Relaxed structures from a DFT study of a vacancy of N next to a vacancy of Si in Si2N2O (Cmc21)

They can include metastable forms, forms that only their symmetry keeps from distorting, and reference structures, such as a clean host or a free molecule. Many lattices were held, and may come from another functional. Learned potentials proposed many of the starting structures, and made any amorphous part.

A supercell with the defect (63 N, 32 O and 63 Si atoms, net moment 1 μB), relaxed in HSE06:
158
Lattice="4.4423 8.2515 -9.7118 -4.4423 -8.2515 -9.7118 -13.327 -2.7505 0" pbc="T T T"
N -1.945 -0.679 -18.668
Si -11.751 -3.56 -16.979
Si -7.322 -0.856 -17.008
Si -10.468 -0.809 -17.011
Si -1.574 -0.813 -16.995
O -13.327 -3.878 -16.749
O -8.9 -1.122 -16.723
N -6.908 0.695 -16.36
N -11.41 -2.03 -16.267
N -6.395 -2.091 -16.238
N -2.48 -2.066 -16.244
N -1.981 0.696 -16.249
Si -7.284 0.839 -14.664
Si -6 -1.92 -14.576
Si -2.856 -1.914 -14.576
Si -11.794 -1.85 -14.604
Si -10.449 0.841 -14.591
Si -1.599 0.861 -14.579
Si -7.304 -4.668 -14.53
Si -10.432 -4.564 -14.513
O -8.864 1.145 -14.427
O -0.035 1.232 -14.359
O -8.855 -4.249 -14.319
O -4.429 -1.59 -14.341
N -11.426 -3.339 -13.869
N -6.395 2.072 -13.857
N -6.355 -3.423 -13.803
N -2.48 -3.419 -13.82
N -10.837 -0.656 -13.827
N -6.914 -0.654 -13.848
N -1.944 -0.657 -13.823
N -2.521 2.098 -13.815
N -10.878 -5.897 -13.488
Si -11.777 -3.675 -12.233
Si -10.453 -0.88 -12.166
Si -7.299 -0.799 -12.166
Si -6.029 1.929 -12.17
Si -7.274 -6.339 -12.076
N -10.979 -5.263 -12.072
Si -2.842 -3.565 -12.15
Si -5.975 -3.541 -12.134
Si -1.585 -0.814 -12.147
Si -2.89 1.926 -12.146
Si 1.572 4.64 -12.138
Si -1.585 4.659 -12.124
O -8.869 -1.133 -11.951
O -13.343 -3.88 -11.894
O -4.409 -3.847 -11.892
O -4.46 1.599 -11.928
O -0.007 4.327 -11.93
O -8.797 -6.619 -11.525
N -15.277 -7.581 -11.404
N -6.816 -4.823 -11.395
N -11.291 -2.202 -11.405
N -2.485 -2.062 -11.384
N -6.399 -2.04 -11.368
N -10.87 0.614 -11.377
N -6.933 0.694 -11.374
N -1.986 0.677 -11.389
N -6.38 3.426 -11.383
N -2.502 3.414 -11.367
N 1.956 6.148 -11.371
Si -9.88 -5.696 -10.708
Si -11.793 -7.689 -9.92
O -8.981 -4.542 -9.92
Si -7.333 -4.659 -9.771
Si -11.765 -1.941 -9.765
Si -16.185 -10.185 -9.718
Si -14.89 -7.432 -9.737
Si -5.992 -7.422 -9.71
Si -6.061 -1.887 -9.677
Si -2.876 -1.934 -9.716
Si -10.459 0.79 -9.715
Si -1.594 0.818 -9.722
Si -7.303 0.851 -9.69
Si -2.867 3.544 -9.693
Si -6.014 3.576 -9.7
Si -1.543 6.236 -9.664
Si 1.59 6.306 -9.697
O -13.296 -7.155 -9.572
O -0.012 1.167 -9.57
O -4.462 -1.674 -9.453
O -8.889 1.129 -9.492
O -4.437 3.884 -9.459
O -4.424 -7.112 -9.447
O 0.017 6.608 -9.424
N -10.701 -6.452 -9.35
N -11.433 -9.081 -8.962
N -15.258 -8.935 -8.978
N -6.894 -6.14 -8.979
N -11.623 -3.473 -8.996
N -2.464 -3.433 -8.963
N -10.82 -0.73 -8.961
N -1.965 -0.683 -8.951
N -6.566 -3.365 -8.917
N -6.891 -0.606 -8.86
N -2.51 2.039 -8.936
N -6.42 2.097 -8.897
N -1.898 4.731 -8.924
N -6.921 4.823 -8.943
N 1.962 4.792 -8.945
Si -10.458 -6.345 -7.556
Si -7.303 -6.296 -7.319
Si -11.795 -3.586 -7.294
Si -2.903 -3.571 -7.303
Si -6.081 -3.516 -7.258
Si -10.449 -0.833 -7.275
Si -1.611 -0.83 -7.272
Si -2.875 1.916 -7.26
Si 1.595 4.668 -7.268
O -8.892 -6.6 -7.217
Si -7.288 -0.728 -7.166
Si -6.023 1.961 -7.213
Si -1.551 4.639 -7.248
O -4.494 -3.844 -7.126
O -13.363 -3.894 -7.021
O -8.866 -1.08 -7.014
O -4.449 1.627 -7.02
O 0.026 4.346 -6.997
N -10.847 -4.864 -6.665
N -15.32 -7.563 -6.54
N -6.946 -4.801 -6.52
N -11.363 -2.089 -6.528
N -2.532 -2.072 -6.522
N -10.8 0.682 -6.514
N -1.976 0.668 -6.503
N -2.47 3.405 -6.485
N -6.373 3.472 -6.471
N -6.415 -2.015 -6.433
N -6.894 0.763 -6.319
Si -10.48 -4.698 -4.956
Si -7.338 -4.642 -4.856
Si -11.767 -1.93 -4.863
Si -2.88 -1.93 -4.84
Si -10.43 0.827 -4.835
Si -1.598 0.823 -4.832
O -8.922 -4.34 -4.696
Si -6.039 -1.851 -4.748
O -4.445 -1.619 -4.556
Si -7.26 0.973 -4.587
O -0.017 1.155 -4.624
O -8.876 1.162 -4.476
N -11.399 -3.461 -4.145
N -6.456 -3.388 -4.062
N -2.472 -3.431 -4.091
N -10.84 -0.689 -4.108
N -1.949 -0.693 -4.089
N -2.56 2.047 -4.062
N -6.844 -0.552 -3.885
Si -11.75 -3.604 -2.456
Si -1.556 -0.863 -2.423
Si -10.472 -0.846 -2.438
O -13.314 -3.962 -2.209
O -8.906 -1.197 -2.199
Si -7.319 -0.802 -2.225
N -11.401 -2.089 -1.69
N -1.881 0.655 -1.675
N -6.369 -2.107 -1.614
